Relaxed structures: amorphous Ni72Ta23W5

A learned potential made each cell by melting and quenching, and DFT then relaxed it at 0 K.

A cell of the glass, with its volume free (Ni70Ta22W5), relaxed in r2SCAN:
97
Lattice="10.6496 0 0 0 10.6496 0 0 0 10.6496" pbc="T T T"
Ni 4.03 3.066 0.215
Ni 9.959 5.819 0.32
Ni 8.656 9.466 0.357
Ta 10.02 3.273 0.468
Ni 1.548 1.444 0.708
Ta 7.747 7.232 0.677
Ni 3.515 5.396 0.867
Ta 5.653 9.821 1.006
Ni 0.362 9.879 1.141
Ni 7.634 0.848 1.239
Ni 2.751 9.799 1.317
Ni 7.854 4.716 1.376
Ni 5.687 6.116 1.638
Ni 3.973 7.836 1.597
Ni 4.02 1.151 1.686
Ni 1.274 5.112 1.685
Ta 1.511 7.593 1.751
Ta 5.948 2.986 1.881
Ni 9.924 0.981 2.031
Ni 9.723 7.798 2.062
Ta 2.885 3.332 2.412
Ni 0.542 2.879 2.65
Ni 6.015 8.267 2.731
Ta 9.759 5.362 2.868
W 1.845 0.512 3.043
Ta 8.257 9.673 2.993
Ni 7.49 6.575 3.124
Ni 6.174 0.8 3.156
W 8.26 2.504 3.165
W 3.658 6.072 3.322
Ni 4.315 9.996 3.275
Ni 5.801 4.775 3.501
Ni 0.09 9.394 3.664
Ni 2.449 8.735 3.75
Ni 4.095 1.683 4.006
Ni 1.554 4.774 4.208
Ni 9.179 7.377 4.472
Ta 10.175 1.159 4.554
Ni 10.189 3.688 4.581
Ni 7.958 4.859 4.636
W 0.96 7.026 4.604
Ni 4.548 7.964 4.619
Ni 3.821 3.948 4.694
Ni 1.851 2.387 4.848
Ni 6.837 8.672 4.883
Ni 7.687 0.563 4.999
Ta 6.113 2.889 5.111
Ni 2.874 0.101 5.31
Ni 5.795 6.08 5.494
Ni 9.105 9.48 5.645
Ni 3.164 5.996 5.7
Ta 5.272 10.508 5.668
Ni 8.534 2.721 5.841
Ni 2.802 8.231 6.148
Ta 0.869 9.684 6.201
Ni 4.002 2.079 6.439
Ta 9.647 5.015 6.579
Ni 10.21 7.56 6.565
Ni 0.163 2.881 6.738
Ta 7.689 7.173 6.69
Ni 4.731 4.487 6.84
Ni 7.229 4.436 6.919
Ni 5.279 8.172 6.984
Ni 1.733 1.139 7.118
Ni 6.969 1.522 7.07
Ni 1.238 6.051 7.114
Ta 2.347 3.901 7.178
Ni 7.202 9.732 7.164
Ta 9.543 0.844 7.381
Ni 3.185 9.818 7.846
Ni 3.451 6.815 7.983
Ni 5.014 0.654 8.086
Ni 5.94 5.976 8.168
Ni 1.323 8.173 8.19
Ni 8.671 2.968 8.351
Ta 5.768 3.058 8.533
Ta 9.444 9.042 8.476
Ni 9.772 6.657 8.675
Ni 3.173 2.154 8.835
Ni 0.013 4.458 8.848
Ni 0.633 2.199 9.017
Ni 3.824 4.73 9.136
Ni 7.161 8.038 9.059
Ni 5.243 9.329 9.241
Ta 7.382 0.342 9.341
Ta 1.223 10.449 9.337
W 8.033 5.142 9.357
Ta 1.654 6.096 9.74
Ni 3.594 0.169 10.086
Ta 4.907 7.023 10.066
Ni 2.8 8.382 10.057
Ni 9.632 0.923 10.168
Ni 1.883 3.731 10.396
Ni 0.085 8.092 10.361
Ni 5.57 1.411 10.493
Ni 7.584 2.822 10.506
Ni 5.88 4.644 10.468

A cell of the glass, with its volume free (Ni74Ta24W5), relaxed in r2SCAN:
103
Lattice="10.8764 0 0 0 10.8764 0 0 0 10.8764" pbc="T T T"
Ta 3.443 1.857 0.067
Ta 8.468 6.413 0.175
Ta 4.679 9.763 0.23
Ni 9.313 10.81 0.263
Ta 5.668 5.337 0.436
Ni 0.839 0.337 0.712
Ni 5.818 2.842 0.715
Ni 3.538 4.25 0.838
Ni 10.74 7.306 1.012
Ni 8.058 3.996 1.051
Ni 2.017 6.163 1.215
Ni 6.482 7.739 1.244
Ni 8.751 8.656 1.234
Ni 4.195 7.214 1.389
Ta 2.272 8.801 1.48
Ni 9.99 2.023 1.568
Ta 10.71 4.694 1.622
Ni 7.619 1.44 1.676
Ni 1.575 2.613 1.693
Ni 5.292 0.813 1.863
Ni 6.848 10.002 1.915
Ni 2.943 0.335 1.963
Ni 10.776 9.458 2.037
Ni 3.976 2.699 2.53
Ni 7.102 5.802 2.563
Ni 9.336 6.56 2.696
Ni 4.532 9.39 2.739
Ni 4.649 5.194 2.882
Ta 6.477 3.417 2.985
W 0.776 0.691 3.111
Ta 8.86 10.62 3.154
Ni 8.872 4.236 3.306
Ta 2.295 4.6 3.275
W 0.722 7.396 3.372
Ni 7.809 8.177 3.43
Ni 3.087 7.171 3.462
Ni 0.144 3.098 3.656
Ni 8.867 2.05 3.811
Ta 5.554 7.427 3.781
Ni 2.365 9.555 3.89
Ni 6.67 1.114 3.983
Ta 4.17 0.59 4.178
Ni 2.349 2.234 4.211
Ni 10.68 5.351 4.406
Ni 0.073 9.678 4.464
Ni 6.242 9.724 4.697
Ni 4.913 2.885 4.8
Ta 8.145 5.913 4.946
Ni 9.894 7.652 4.998
Ni 5.758 5.219 5.132
Ni 10.631 1.182 5.217
Ni 1.909 5.983 5.275
Ni 7.314 3.315 5.365
Ni 8.472 9.442 5.363
Ni 1.906 0.183 5.738
Ni 4 6.79 5.696
Ni 9.643 3.58 5.799
Ni 1.623 8.352 5.892
Ta 1.217 3.422 6.035
Ta 4.098 9.294 6.037
Ta 8.289 1.065 6.061
Ni 3.592 4.383 6.124
Ni 5.707 0.771 6.229
Ni 6.295 7.506 6.267
Ni 3.437 1.918 6.464
Ta 10.755 6.27 6.801
Ta 10.396 9.793 6.889
W 5.644 3.199 7.135
Ni 7.321 5.21 7.132
Ni 8.607 7.606 7.058
Ta 7.072 9.629 7.441
Ni 10.554 1.688 7.47
Ni 2.132 5.72 7.645
Ni 3.285 7.668 7.784
Ni 2.449 9.92 7.811
Ta 5.016 5.835 7.937
Ta 8.728 3.216 8.062
Ni 1.918 1.375 8.273
Ni 6.863 1.463 8.334
Ni 0.293 4.09 8.275
Ni 0.961 8.134 8.266
Ta 4.449 0.658 8.44
Ta 2.924 3.569 8.505
Ni 4.946 9.113 8.503
Ni 9.189 5.809 8.592
Ni 8.863 0.278 8.721
Ni 7.139 7.053 8.825
Ni 0.303 10.648 9.051
W 9.368 8.604 9.292
Ni 5.082 3.372 9.493
Ni 7.244 4.549 9.577
Ta 0.642 6.248 9.823
Ni 3.335 5.724 9.888
Ta 10.856 2.013 10.05
Ni 5.164 7.429 10.082
Ni 2.793 8.022 10.077
Ni 2.531 10.524 10.093
W 7.159 9.303 10.233
Ni 8.268 2.189 10.306
Ni 9.775 4.26 10.261
Ni 6.218 0.805 10.451
Ni 0.593 9.009 10.542
Ni 1.47 4.006 10.57

A cell of the glass, with its volume free (Ni70Ta22W5), relaxed in r2SCAN:
97
Lattice="10.6492 0 0 0 10.6492 0 0 0 10.6492" pbc="T T T"
Ni 7.4 5.111 0.093
Ta 1.454 6.803 0.361
Ni 8.638 9.124 0.509
Ni 4.854 4.251 0.609
Ni 2.769 8.855 0.721
Ni 0.268 9.009 0.656
Ta 2.665 2.776 0.927
Ni 1.695 0.327 0.998
Ni 5.435 1.851 0.952
Ni 0.754 4.646 1.001
Ni 9.689 6.891 1.237
Ni 0.211 2.331 1.34
Ta 7.193 7.169 1.349
Ni 8.006 1.95 1.646
Ta 9.181 4.266 1.844
Ni 2.949 5.26 1.75
Ni 4.938 8.718 1.788
Ta 6.888 10.265 1.906
Ni 9.836 0.161 2.124
Ni 5.099 6.225 2.204
Ni 3.95 0.327 2.32
Ta 6.347 4.09 2.517
Ni 2.539 7.548 2.702
Ni 1.212 9.554 2.794
Ni 4.048 2.98 2.933
Ni 1.502 3.844 3.246
Ta 0.564 6.202 3.184
Ta 9.299 8.586 3.195
Ni 6.058 1.598 3.259
Ni 8.375 6.033 3.328
Ta 1.816 1.366 3.417
Ni 9.972 2.118 3.483
Ni 6.786 7.999 3.5
Ni 4.498 7.646 3.897
Ni 8.192 0.46 3.978
Ni 7.857 2.95 3.953
Ni 5.562 9.94 4.101
Ta 3.719 5.225 4.156
Ni 9.859 4.276 4.343
Ni 6.245 5.925 4.483
Ni 4.189 1.217 4.565
Ta 3.026 9.546 4.579
Ni 0.67 8.244 4.751
W 10.537 0.028 4.903
Ni 5.612 3.553 5.015
Ni 2.923 3.248 5.246
Ni 9.63 6.594 5.194
Ni 2.599 7.009 5.245
Ni 7.643 9.124 5.288
Ni 0.589 2.623 5.486
Ta 6.556 1.163 5.807
W 7.936 4.681 5.781
Ni 8.944 2.314 5.947
Ta 1.019 5.022 5.881
Ni 2.262 1.034 5.951
W 5.437 7.983 5.996
Ni 4.756 10.288 6.423
Ni 8.644 0.088 6.578
Ni 7.618 7.048 6.593
Ni 1.403 9.608 6.606
Ni 4.353 2.18 6.731
Ni 5.718 5.409 6.72
Ta 9.709 8.583 6.755
Ni 3.297 8.357 7.025
Ni 1.145 7.287 7.128
Ta 3.441 5.572 7.328
Ni 6.516 3.135 7.362
W 0.188 0.97 7.511
Ni 1.886 3.087 7.539
Ni 9.678 6.045 7.493
Ni 6.868 9.343 7.693
Ta 9.791 3.589 7.899
Ni 3.262 0.305 7.988
Ni 8.292 1.558 8.322
Ni 7.631 5.067 8.316
Ni 5.832 7.142 8.371
Ni 5.736 0.895 8.456
Ni 1.076 5.323 8.477
Ni 4.541 9.062 8.777
Ni 9.044 9.795 8.824
Ta 3.984 2.747 9.011
Ni 5.335 4.892 9.021
Ni 2.72 7.295 9.029
Ta 1.487 9.524 9.102
Ta 8.142 7.361 9.212
Ni 10.558 7.599 9.199
Ni 1.901 1.348 9.506
W 6.699 2.904 9.839
Ni 0.77 3.304 9.751
Ni 2.919 4.902 9.87
Ni 9.694 5.334 9.904
Ni 7.316 0.514 10.289
Ta 10.012 0.763 10.334
Ni 9.033 3.047 10.291
Ni 6.357 8.91 10.266
Ta 4.148 0.064 10.484
Ta 4.54 6.873 10.533

A cell of the glass, with its volume free (Ni74Ta24W5), relaxed in r2SCAN:
103
Lattice="10.8725 0 0 0 10.8725 0 0 0 10.8725" pbc="T T T"
Ni 2.7 8.101 0.096
Ni 0.571 9.388 0.267
Ni 4.87 9.534 0.25
Ta 10.414 3.043 0.416
Ni 2.774 5.793 0.411
Ni 9.262 5.459 0.799
Ni 1.38 1.116 0.88
Ni 3.965 0.93 0.985
Ni 5.002 4.818 1.006
Ta 9.072 8.025 0.988
Ni 6.985 6.257 1.085
Ta 6.438 0.708 1.238
W 2.94 3.364 1.238
Ni 0.928 4.825 1.617
Ta 4.57 7.391 1.628
Ni 2.516 9.837 1.711
Ta 7.213 3.811 1.848
Ni 8.956 1.752 2.02
Ni 6.686 8.625 1.97
Ni 8.391 10.242 2.099
Ta 1.407 7.691 2.214
Ni 4.944 2.786 2.492
Ta 10.844 10.821 2.519
Ni 9.568 4.111 2.692
Ni 4.613 10.024 2.695
Ni 0.657 2.575 2.828
Ni 3.356 5.481 2.761
Ni 10.408 6.305 2.798
Ta 2.727 0.971 3.135
Ni 5.829 5.63 3.186
W 8.107 6.512 3.254
Ni 10.081 8.628 3.285
Ni 7.032 1.941 3.524
Ni 2.862 3.3 3.894
Ni 3.174 7.923 3.864
Ni 1.57 9.677 4.043
Ni 6.441 10.541 3.994
Ni 5.606 8.136 4.115
Ni 8.753 0.246 4.23
Ta 1.385 5.268 4.155
Ni 7.929 8.748 4.155
W 9.499 2.497 4.44
Ni 7.589 4.188 4.415
Ni 4.836 1.376 4.535
Ni 0.606 0.979 4.783
Ni 0.766 7.538 4.776
Ta 5.064 3.937 4.9
Ni 9.783 5 4.907
Ni 4.257 6.257 5.028
Ta 4.046 9.895 5.229
Ni 9.349 7.242 5.417
Ni 0.735 3.336 5.518
Ta 10.176 9.681 5.583
Ta 6.854 6.503 5.672
W 2.777 1.839 5.887
Ta 6.991 1.874 5.985
Ni 2.846 4.505 6.134
Ta 7.117 9.601 6.31
Ni 1.718 10.275 6.341
Ni 0.507 5.729 6.464
Ta 2.575 7.495 6.489
Ni 9.086 0.843 6.622
Ni 9.159 3.33 6.64
Ni 5.095 8.009 6.646
Ni 6.628 4.306 6.799
Ni 5.139 0.428 7.03
Ni 0.481 1.603 7.142
Ni 0.149 8.066 7.133
Ni 8.686 5.528 7.241
Ni 4.588 5.554 7.386
Ni 8.557 7.921 7.558
Ni 3.577 9.445 7.892
Ni 2.793 0.784 8.013
Ta 4.764 2.82 7.994
Ni 2.242 3.109 7.984
Ni 0.033 3.92 8.136
Ni 6.589 6.768 8.162
Ni 8.705 10.086 8.323
Ni 7.561 3.063 8.394
Ta 0.306 10.369 8.377
Ta 2.018 5.561 8.473
Ni 10.423 6.298 8.598
Ni 5.965 9.352 8.578
Ni 9.518 1.778 8.848
Ta 7.079 0.836 8.925
Ni 1.617 8.198 8.935
Ta 4.269 7.315 9.194
Ni 4.799 0.528 9.468
Ni 0.91 1.66 9.517
Ni 9.104 4.398 9.546
Ni 9.934 8.503 9.527
Ni 4.001 4.513 9.671
Ta 6.51 4.861 9.766
Ni 8.364 6.68 9.786
Ni 3.151 2.173 9.992
Ni 1.502 3.963 10.213
Ta 2.637 10.429 10.152
Ni 6.296 7.73 10.408
Ni 7.418 9.751 10.601
Ni 7.96 2.502 10.705
Ni 5.437 2.648 10.698
W 0.484 6.646 10.74
Ta 9.509 0.201 10.77

A cell of the glass, with its volume free (Ni70Ta22W5), relaxed in r2SCAN:
97
Lattice="10.6638 0 0 0 10.6638 0 0 0 10.6638" pbc="T T T"
Ni 3.439 0.663 0.165
Ta 7.792 0.744 0.34
Ni 0.472 5.853 0.401
Ni 8.777 6.229 0.357
Ni 10.243 0.077 0.469
Ni 1.783 9.902 0.719
Ni 8.795 3.846 0.842
Ni 2.694 4.672 0.75
Ni 6.759 9.232 0.889
Ta 4.236 9.048 0.967
Ni 4.177 2.628 1.115
Ta 5.247 4.825 1.193
Ni 0.006 8.175 1.227
Ni 3.437 6.78 1.508
Ni 1.669 1.642 1.632
Ni 5.469 0.681 1.67
Ni 0.495 3.829 1.811
Ni 6.949 2.728 1.937
Ni 9.382 1.592 2.149
Ni 5.601 7.125 2.058
Ni 8.785 9.704 2.295
Ni 9.847 5.798 2.401
Ta 7.928 7.327 2.373
Ni 1.99 8.495 2.604
Ni 3.306 10.619 2.685
Ni 2.662 3.499 2.827
Ta 1.671 6.008 2.864
Ta 0.449 10.502 2.993
Ni 5.995 9.287 3.108
Ni 6.662 4.784 3.266
Ta 7.224 0.701 3.437
Ta 9.048 3.718 3.359
Ta 4.891 2.608 3.559
Ni 4.192 5.437 3.553
Ni 10.172 7.898 3.578
Ni 0.585 2.374 3.701
Ta 3.899 8.102 4.012
Ni 6.168 6.931 4.316
Ni 2.688 1.602 4.455
Ni 9.249 1.341 4.636
Ni 0.147 5.475 4.63
Ni 8.117 8.524 4.571
Ni 8.384 5.853 4.745
Ni 4.547 0.208 4.787
Ni 2.043 10.07 4.783
Ni 1.361 7.91 4.982
Ni 7.521 3.352 5.176
Ta 2.218 3.87 5.251
Ni 10.211 9.702 5.359
Ni 2.643 6.172 5.517
Ni 5.865 9.028 5.504
Ni 10.188 3.442 5.632
Ta 5.603 4.773 5.626
Ni 6.368 1.478 5.785
W 0.618 1.284 6.182
Ni 4.272 2.62 6.158
W 10.023 7.154 6.176
Ni 4.662 6.949 6.345
Ta 7.924 10.238 6.264
Ni 3.501 8.935 6.391
Ta 7.208 7.273 6.599
Ni 2.923 0.586 6.73
Ni 8.665 2.023 6.826
Ni 0.569 5.145 7.014
Ta 8.522 4.629 7.223
Ta 1.214 9.237 7.219
Ni 3.699 4.844 7.345
Ni 5.198 10.36 7.33
Ni 2.192 2.897 7.542
Ni 6.147 3.372 7.764
Ni 9.348 8.772 7.791
Ni 2.604 7.085 7.918
Ni 10.568 2.895 8.039
Ni 5.898 5.78 8.115
W 6.883 1.091 8.297
Ta 9.588 0.438 8.574
Ta 4.912 8.137 8.563
Ta 4.086 1.681 8.657
Ni 8.218 6.75 8.725
Ni 0.115 6.967 8.696
Ni 7.173 9.268 8.679
Ni 1.41 0.851 8.793
Ni 3.067 9.687 9.009
Ta 1.795 4.891 9.128
Ni 8.397 2.775 9.202
Ni 9.802 4.799 9.346
Ni 4.43 4.015 9.497
Ni 0.469 9.277 9.549
W 7.112 4.721 9.869
Ni 4.075 6.287 9.92
Ni 5.444 10.473 9.865
Ni 2.34 2.697 10.156
Ni 6.089 2.411 10.262
Ni 6.444 7.07 10.412
W 2.017 7.591 10.384
Ta 8.857 8.601 10.364
Ta 10.574 2.464 10.524

A cell of the glass, with its volume free (Ni74Ta24W5), relaxed in r2SCAN:
103
Lattice="10.8757 0 0 0 10.8757 0 0 0 10.8757" pbc="T T T"
Ni 1.065 8.79 0.027
Ni 10.335 10.541 0.235
Ni 8.112 6.903 0.283
Ni 10.442 6.257 0.51
Ni 9.489 2.026 0.738
Ta 3.455 3.335 0.73
Ni 6.177 3.981 0.726
Ni 1.516 4.791 0.801
Ni 3.112 0.892 0.851
Ni 3.315 9.418 0.903
Ni 5.603 10.487 0.939
Ta 2.254 7.134 1.346
Ni 5.03 7.921 1.306
Ta 8.634 4.558 1.371
Ni 0.784 1.458 1.529
Ni 7.18 1.768 1.531
Ni 7.521 8.857 1.534
Ni 4.201 5.411 1.712
Ta 10.07 8.337 1.751
Ni 6.488 6.128 1.919
Ni 10.823 3.636 2.051
Ni 4.892 2.037 2.303
Ta 1.407 10.176 2.272
Ta 9.205 0.214 2.394
Ni 0.251 6.042 2.739
Ni 8.578 6.708 2.72
Ta 4.279 10.521 3.026
Ni 6.767 10.689 2.977
Ni 8.746 2.629 3.118
Ni 2.581 1.577 3.242
W 6.556 4.017 3.153
Ni 3.588 8.176 3.283
Ni 2.607 5.843 3.474
Ta 6.204 8.043 3.606
Ni 1.167 8.099 3.665
Ni 4.945 5.864 3.86
Ni 8.387 9.21 3.895
Ta 0.11 1.798 4.007
Ni 1.39 3.913 3.973
Ni 6.463 1.836 4.058
Ta 3.895 3.512 4.117
Ni 9.665 4.67 4.077
Ni 10.641 10.058 4.339
Ni 7.447 5.846 4.721
Ta 9.748 7.44 4.767
Ni 8.602 0.945 4.879
Ni 0.811 5.988 5.05
Ni 4.297 1.068 5.126
Ta 2.192 10.42 5.131
Ni 4.489 9.195 5.357
Ta 6.681 10.353 5.494
Ni 2.117 2.196 5.632
W 8.205 3.391 5.557
Ta 2.955 7.264 5.604
Ni 5.769 4.256 5.677
Ni 5.454 6.824 5.835
Ni 7.508 8.089 6.115
Ni 0.753 8.446 6.054
Ni 2.758 4.743 6.189
Ni 6.29 1.866 6.296
Ta 0.324 3.867 6.297
Ni 9.128 9.902 6.281
Ni 10.357 1.559 6.437
Ni 9.432 5.582 6.393
Ta 4.199 2.829 7.231
Ni 0.679 10.611 7.186
Ni 4.979 10.701 7.164
Ta 7.191 5.808 7.313
Ni 2.857 0.689 7.384
Ni 0.781 6.184 7.365
Ni 9.607 7.86 7.414
Ni 2.945 9.208 7.413
Ta 8.249 1.13 7.642
Ni 4.744 5.329 7.762
Ni 6.735 3.538 7.899
Ta 5.196 8.146 7.854
Ni 1.208 2.203 8.006
Ni 9.253 3.599 7.98
Ni 2.951 6.749 8.031
Ni 7.178 9.776 8.108
W 0.908 8.462 8.482
Ni 5.926 1.372 8.636
Ni 9.665 10.114 8.655
Ta 2.129 4.358 8.826
Ni 7.676 7.559 8.901
W 9.789 5.965 8.961
Ni 10.065 1.553 9.324
Ni 3.326 1.957 9.442
Ni 4.919 3.786 9.559
Ta 4.438 10.491 9.62
Ta 1.508 0.121 9.667
Ni 7.729 4.915 9.704
Ni 1.216 6.483 9.806
Ni 3.275 8.232 9.77
W 7.654 2.565 10.06
Ni 9.756 8.263 10.061
Ni 6.095 8.752 10.232
Ni 10.183 3.963 10.282
Ni 3.434 5.741 10.305
Ta 5.758 6.243 10.315
Ni 1.196 2.592 10.447
Ta 7.887 10.64 10.484
Ni 5.364 1.741 10.847
